Relaxed surfaces of CoAuMn4 (P42/mmc)

Miller indices refer to the conventional cell with roughly a = 6.2 Å, c = 8.6 Å. A slab's termination, or an adsorbate's site, needn't be the most stable one. Unless it was free, the lattice is the bulk crystal's, which may come from another functional.

A (001) slab (8 Au, 8 Co and 32 Mn atoms), relaxed in r2SCAN with the first 24 atoms held:
48
Lattice="6.2776 0 0 0 6.2776 0 0 0 30.3968" pbc="T T F"
Mn 1.45 3.139 11.532
Mn 4.827 3.139 11.532
Mn 1.464 0 11.561
Mn 4.813 0 11.561
Co 0 1.568 13.002
Au 3.139 1.594 13.002
Co 0 4.709 13.002
Au 3.139 4.684 13.002
Mn 1.464 0 14.444
Mn 4.813 0 14.444
Mn 1.45 3.139 14.473
Mn 4.827 3.139 14.473
Mn 3.139 1.45 15.924
Mn 3.139 4.827 15.924
Mn 0 1.464 15.953
Mn 0 4.813 15.953
Co 1.568 0 17.394
Co 4.709 0 17.394
Au 1.594 3.139 17.394
Au 4.684 3.139 17.394
Mn 0 1.464 18.835
Mn 0 4.813 18.835
Mn 3.139 1.45 18.865
Mn 3.139 4.827 18.865
Mn 0 1.407 7.189
Mn 3.139 1.405 7.19
Mn 0 4.871 7.189
Mn 3.139 4.873 7.19
Co 1.57 0 8.647
Co 4.708 0 8.647
Au 1.577 3.139 8.586
Au 4.7 3.139 8.586
Mn 0 1.479 10.084
Mn 3.139 1.471 10.105
Mn 0 4.799 10.084
Mn 3.139 4.806 10.105
Mn 1.479 0 20.313
Mn 4.799 0 20.313
Mn 1.472 3.139 20.292
Mn 4.806 3.139 20.292
Co 0 1.57 21.751
Au 3.139 1.578 21.812
Co 0 4.707 21.751
Au 3.139 4.7 21.812
Mn 1.407 0 23.208
Mn 4.871 0 23.208
Mn 1.404 3.139 23.209
Mn 4.874 3.139 23.209

A (110) slab (12 Au, 12 Co and 48 Mn atoms), relaxed in r2SCAN with the first 24 atoms held:
72
Lattice="8.7838 0 0 0 8.8779 0 0 0 25.5456" pbc="T T F"
Mn 2.921 3.245 11.579
Mn 5.862 3.245 11.579
Mn 1.471 5.633 11.579
Mn 7.313 5.633 11.579
Mn 1.441 1.036 11.737
Mn 7.343 1.036 11.737
Co 4.392 1.109 11.664
Au 0 3.347 11.68
Au 4.392 5.531 11.68
Co 0 7.769 11.664
Mn 2.951 7.842 11.737
Mn 5.833 7.842 11.737
Mn 2.951 1.036 13.808
Mn 5.833 1.036 13.808
Mn 1.441 7.842 13.808
Mn 7.343 7.842 13.808
Co 0 1.109 13.882
Au 4.392 3.347 13.865
Au 0 5.531 13.865
Co 4.392 7.769 13.882
Mn 1.471 3.245 13.967
Mn 7.313 3.245 13.967
Mn 2.921 5.633 13.967
Mn 5.862 5.633 13.967
Mn 1.452 1.21 7.091
Mn 7.332 1.21 7.091
Mn 2.94 7.666 7.092
Mn 5.843 7.666 7.092
Au 4.392 1.112 7.243
Au 0 7.763 7.244
Mn 2.998 3.418 7.318
Mn 5.785 3.418 7.318
Mn 1.394 5.457 7.318
Mn 7.389 5.457 7.318
Co 0 3.321 7.446
Co 4.392 5.554 7.447
Au 0 1.068 9.43
Mn 1.452 3.399 9.393
Mn 7.332 3.399 9.393
Mn 2.94 5.477 9.392
Mn 5.843 5.477 9.392
Au 4.392 7.807 9.43
Mn 2.932 1.211 9.507
Mn 5.852 1.211 9.507
Co 4.392 3.349 9.484
Co 0 5.527 9.484
Mn 1.46 7.665 9.508
Mn 7.324 7.665 9.508
Mn 1.46 1.213 16.038
Mn 7.324 1.213 16.038
Mn 2.932 7.667 16.038
Mn 5.852 7.667 16.038
Au 4.392 1.07 16.115
Co 0 3.351 16.062
Co 4.392 5.529 16.061
Au 0 7.809 16.116
Mn 2.94 3.401 16.153
Mn 5.843 3.401 16.153
Mn 1.452 5.479 16.153
Mn 7.332 5.479 16.153
Co 4.392 3.324 18.098
Co 0 5.556 18.099
Mn 1.394 3.421 18.228
Mn 7.389 3.421 18.228
Mn 2.998 5.46 18.228
Mn 5.785 5.46 18.228
Au 0 1.115 18.301
Au 4.392 7.766 18.303
Mn 2.94 1.212 18.454
Mn 5.843 1.212 18.454
Mn 1.452 7.668 18.454
Mn 7.332 7.668 18.454

A (100) slab (8 Au, 8 Co and 32 Mn atoms), relaxed in r2SCAN with the first 24 atoms held:
48
Lattice="6.2776 0 0 0 8.7838 0 0 0 25.2904" pbc="T T F"
Mn 3.139 2.921 10.184
Mn 0 2.951 10.199
Mn 0 5.833 10.199
Mn 3.139 5.862 10.184
Co 0 0 10.302
Au 3.139 0 10.328
Mn 1.45 1.471 11.873
Mn 4.827 1.471 11.873
Au 1.594 4.392 11.873
Au 4.684 4.392 11.873
Mn 1.45 7.313 11.873
Mn 4.827 7.313 11.873
Co 0 0 13.443
Au 3.139 0 13.418
Mn 0 2.951 13.547
Mn 0 5.833 13.547
Mn 3.139 2.921 13.561
Mn 3.139 5.862 13.561
Mn 1.464 1.441 15.012
Mn 4.813 1.441 15.012
Co 1.568 4.392 15.012
Co 4.709 4.392 15.012
Mn 1.464 7.343 15.012
Mn 4.813 7.343 15.012
Au 3.139 0 7.169
Mn 0 2.993 7.254
Mn 3.139 2.961 7.286
Mn 0 5.791 7.254
Mn 3.139 5.823 7.286
Co 0 0 7.374
Mn 1.462 1.428 8.707
Mn 4.816 1.428 8.707
Co 1.571 4.392 8.715
Co 4.706 4.392 8.715
Mn 1.462 7.356 8.707
Mn 4.816 7.356 8.707
Mn 0 2.988 16.469
Mn 3.139 2.953 16.462
Mn 0 5.796 16.469
Mn 3.139 5.831 16.462
Co 0 0 16.62
Au 3.139 0 16.74
Mn 1.461 1.521 18.12
Mn 4.816 1.521 18.12
Au 1.592 4.392 18.103
Au 4.685 4.392 18.103
Mn 1.461 7.263 18.12
Mn 4.816 7.263 18.12

A (101) slab (12 Au, 12 Co and 48 Mn atoms, net moment 0.6 μB), relaxed in r2SCAN with the first 30 atoms held:
72
Lattice="6.2776 0 0 0 10.7964 0 0 0 29.0835" pbc="T T F"
Mn 1.464 2.324 11.409
Mn 4.813 2.324 11.409
Mn 0 0.244 11.723
Mn 3.139 0.276 11.729
Au 1.594 8.894 12.247
Au 4.684 8.894 12.247
Mn 0 6.748 12.772
Mn 3.139 6.716 12.766
Mn 1.464 4.669 13.085
Mn 4.813 4.669 13.085
Co 0 2.584 13.523
Au 3.139 2.569 13.544
Mn 1.45 0.475 13.946
Mn 4.827 0.475 13.946
Mn 0 9.093 14.448
Mn 3.139 9.109 14.476
Co 1.568 7.069 14.801
Co 4.709 7.069 14.801
Mn 3.139 5.03 15.126
Mn 0 5.045 15.155
Mn 1.45 2.868 15.656
Mn 4.827 2.868 15.656
Co 0 0.758 16.079
Au 3.139 0.773 16.058
Mn 1.464 9.47 16.517
Mn 4.813 9.47 16.517
Mn 0 7.39 16.83
Mn 3.139 7.422 16.836
Au 1.594 5.244 17.355
Au 4.684 5.244 17.355
Au 1.605 1.844 7.273
Au 4.673 1.844 7.273
Mn 3.139 10.449 7.729
Mn 0 10.494 7.721
Mn 1.462 8.26 7.886
Mn 4.815 8.26 7.886
Au 3.139 6.29 8.488
Co 0 6.291 8.584
Mn 1.441 4.189 8.771
Mn 4.837 4.189 8.771
Mn 0 1.98 9.373
Mn 3.139 1.977 9.414
Co 1.565 10.727 9.746
Co 4.713 10.727 9.746
Mn 0 8.714 10.001
Mn 3.139 8.699 9.969
Mn 1.449 6.535 10.568
Mn 4.828 6.535 10.568
Au 3.139 4.422 10.925
Co 0 4.414 10.972
Mn 0 3.091 17.85
Mn 3.139 3.061 17.84
Mn 1.459 1.018 18.209
Mn 4.819 1.018 18.209
Co 0 9.727 18.608
Au 3.139 9.723 18.641
Mn 1.453 7.611 19.023
Mn 4.824 7.611 19.023
Mn 0 5.446 19.57
Mn 3.139 5.468 19.601
Co 1.568 3.414 19.849
Co 4.71 3.414 19.849
Mn 0 1.422 20.278
Mn 3.139 1.422 20.256
Mn 1.445 9.988 20.758
Mn 4.832 9.988 20.758
Co 0 7.863 21.006
Au 3.139 7.881 21.106
Mn 1.456 5.899 21.686
Mn 4.822 5.899 21.686
Mn 0 3.67 21.79
Mn 3.139 3.713 21.784

A (210) slab (16 Au, 16 Co and 64 Mn atoms), relaxed in r2SCAN with the first 42 atoms held:
96
Lattice="8.7838 0 0 0 14.0372 0 0 0 25.5076" pbc="T T F"
Au 4.392 5.637 10.637
Co 4.392 12.632 10.649
Mn 1.471 5.508 10.701
Mn 7.313 5.508 10.701
Mn 1.441 12.54 10.695
Mn 7.343 12.54 10.695
Mn 2.921 0.649 11.244
Mn 5.862 0.649 11.244
Au 0 7.709 11.328
Au 0 0.713 11.372
Mn 2.921 7.774 11.456
Mn 5.862 7.774 11.456
Mn 1.471 2.914 11.999
Mn 7.313 2.914 11.999
Mn 1.441 9.92 12.005
Mn 7.343 9.92 12.005
Au 4.392 2.785 12.063
Co 4.392 9.827 12.051
Mn 2.951 11.885 12.66
Mn 5.833 11.885 12.66
Co 0 4.914 12.755
Mn 2.951 4.96 12.848
Mn 5.833 4.96 12.848
Co 0 11.931 12.753
Au 4.392 0.022 13.445
Mn 1.441 6.925 13.503
Mn 7.343 6.925 13.503
Co 4.392 7.018 13.456
Mn 1.471 13.931 13.509
Mn 7.313 13.931 13.509
Au 0 2.095 14.136
Mn 2.921 9.071 14.051
Mn 5.862 9.071 14.051
Au 0 9.135 14.18
Mn 2.921 2.159 14.264
Mn 5.862 2.159 14.264
Mn 1.441 4.305 14.812
Mn 7.343 4.305 14.812
Mn 1.471 11.336 14.806
Mn 7.313 11.336 14.806
Co 4.392 4.212 14.859
Au 4.392 11.208 14.87
Mn 3.006 2.081 7.309
Mn 5.778 2.081 7.309
Co 0 2.055 7.458
Mn 1.387 4.042 7.906
Mn 7.397 4.042 7.906
Co 4.392 4.043 8.01
Mn 1.498 11.173 7.992
Mn 7.285 11.173 7.992
Au 4.392 11.28 7.965
Mn 2.92 6.2 8.392
Mn 5.864 6.2 8.392
Au 0 13.34 8.446
Au 0 6.244 8.573
Mn 2.963 13.438 8.608
Mn 5.821 13.438 8.608
Mn 1.465 8.49 9.147
Mn 7.318 8.49 9.147
Mn 1.45 1.471 9.248
Mn 7.334 1.471 9.248
Au 4.392 8.355 9.229
Co 4.392 1.394 9.305
Mn 2.935 3.456 9.885
Mn 5.849 3.456 9.885
Co 0 10.496 9.946
Co 0 3.476 10
Mn 2.972 10.532 10.069
Mn 5.812 10.532 10.069
Mn 2.972 6.313 15.439
Mn 5.812 6.313 15.439
Co 0 13.369 15.507
Co 0 6.348 15.562
Mn 2.935 13.388 15.622
Mn 5.849 13.388 15.622
Co 4.392 1.414 16.203
Mn 1.45 1.337 16.259
Mn 7.334 1.337 16.259
Au 4.392 8.489 16.278
Mn 1.465 8.355 16.361
Mn 7.318 8.355 16.361
Mn 2.963 3.406 16.899
Mn 5.821 3.406 16.899
Au 0 10.6 16.935
Au 0 3.505 17.061
Mn 2.92 10.645 17.116
Mn 5.864 10.645 17.116
Au 4.392 5.565 17.543
Mn 1.498 5.672 17.516
Mn 7.285 5.672 17.516
Co 4.392 12.801 17.497
Mn 1.387 12.803 17.602
Mn 7.397 12.803 17.602
Co 0 0.753 18.049
Mn 3.006 0.727 18.199
Mn 5.778 0.727 18.199

A (201) slab (16 Au, 16 Co and 64 Mn atoms, net moment 0.1 μB), relaxed in r2SCAN with the first 44 atoms held:
96
Lattice="6.2776 0 0 0 18.6555 0 0 0 26.8754" pbc="T T F"
Mn 1.464 7.516 10.967
Mn 4.813 7.516 10.967
Mn 1.45 16.872 10.977
Mn 4.827 16.872 10.977
Mn 0 12.145 11.066
Mn 3.139 12.168 11.089
Au 3.139 14.967 11.937
Au 1.594 0.967 11.96
Au 4.684 0.967 11.96
Co 0 5.631 11.959
Au 3.139 5.623 11.983
Co 1.568 10.295 11.96
Co 4.709 10.295 11.96
Co 0 14.958 11.961
Mn 3.139 8.422 12.831
Mn 1.45 3.718 12.943
Mn 4.827 3.718 12.943
Mn 0 8.445 12.854
Mn 1.464 13.074 12.953
Mn 4.813 13.074 12.953
Mn 0 17.702 13.052
Mn 3.139 17.67 13.055
Mn 0 11.159 13.824
Mn 3.139 11.192 13.82
Mn 1.45 6.488 13.933
Mn 4.827 6.488 13.933
Mn 1.464 15.788 13.923
Mn 4.813 15.788 13.923
Mn 0 1.761 14.021
Mn 3.139 1.784 14.045
Co 0 4.574 14.917
Au 3.139 4.583 14.892
Au 1.594 9.239 14.916
Au 4.684 9.239 14.916
Co 0 13.903 14.914
Au 3.139 13.894 14.939
Co 1.568 18.566 14.916
Co 4.709 18.566 14.916
Mn 0 16.716 15.81
Mn 3.139 16.693 15.787
Mn 1.464 2.69 15.908
Mn 4.813 2.69 15.908
Mn 1.45 11.99 15.899
Mn 4.827 11.99 15.899
Mn 0 1.321 7.264
Mn 3.139 1.294 7.275
Mn 1.46 17.85 7.955
Mn 4.818 17.85 7.955
Mn 0 3.935 8.112
Mn 1.438 8.6 8.121
Mn 4.839 8.6 8.121
Mn 3.139 3.942 8.173
Au 3.139 6.711 8.943
Au 3.139 16.086 9.038
Co 1.567 2.106 9.052
Co 4.71 2.106 9.052
Co 0 6.743 9.136
Au 1.592 11.34 9.067
Au 4.686 11.34 9.067
Co 0 16.127 9.119
Mn 3.139 0.169 9.849
Mn 0 0.198 9.877
Mn 1.468 14.107 9.91
Mn 4.809 14.107 9.91
Mn 1.453 4.85 9.994
Mn 4.825 4.85 9.994
Mn 3.139 9.428 10.118
Mn 0 9.474 10.141
Mn 0 2.928 10.9
Mn 3.139 2.959 10.904
Mn 3.139 7.247 15.972
Mn 0 7.278 15.976
Mn 0 0.731 16.734
Mn 3.139 0.778 16.758
Mn 1.453 5.356 16.881
Mn 4.825 5.356 16.881
Mn 0 10.007 16.998
Mn 3.139 10.036 17.026
Mn 1.468 14.754 16.966
Mn 4.809 14.754 16.966
Co 0 3.463 17.739
Co 1.567 8.1 17.823
Co 4.71 8.1 17.823
Co 0 12.735 17.757
Au 3.139 12.776 17.837
Au 1.592 17.521 17.808
Au 4.686 17.521 17.808
Au 3.139 3.495 17.932
Mn 3.139 6.263 18.703
Mn 1.438 1.606 18.755
Mn 4.839 1.606 18.755
Mn 0 6.271 18.763
Mn 1.46 11.012 18.92
Mn 4.818 11.012 18.92
Mn 0 8.885 19.611
Mn 3.139 8.911 19.601
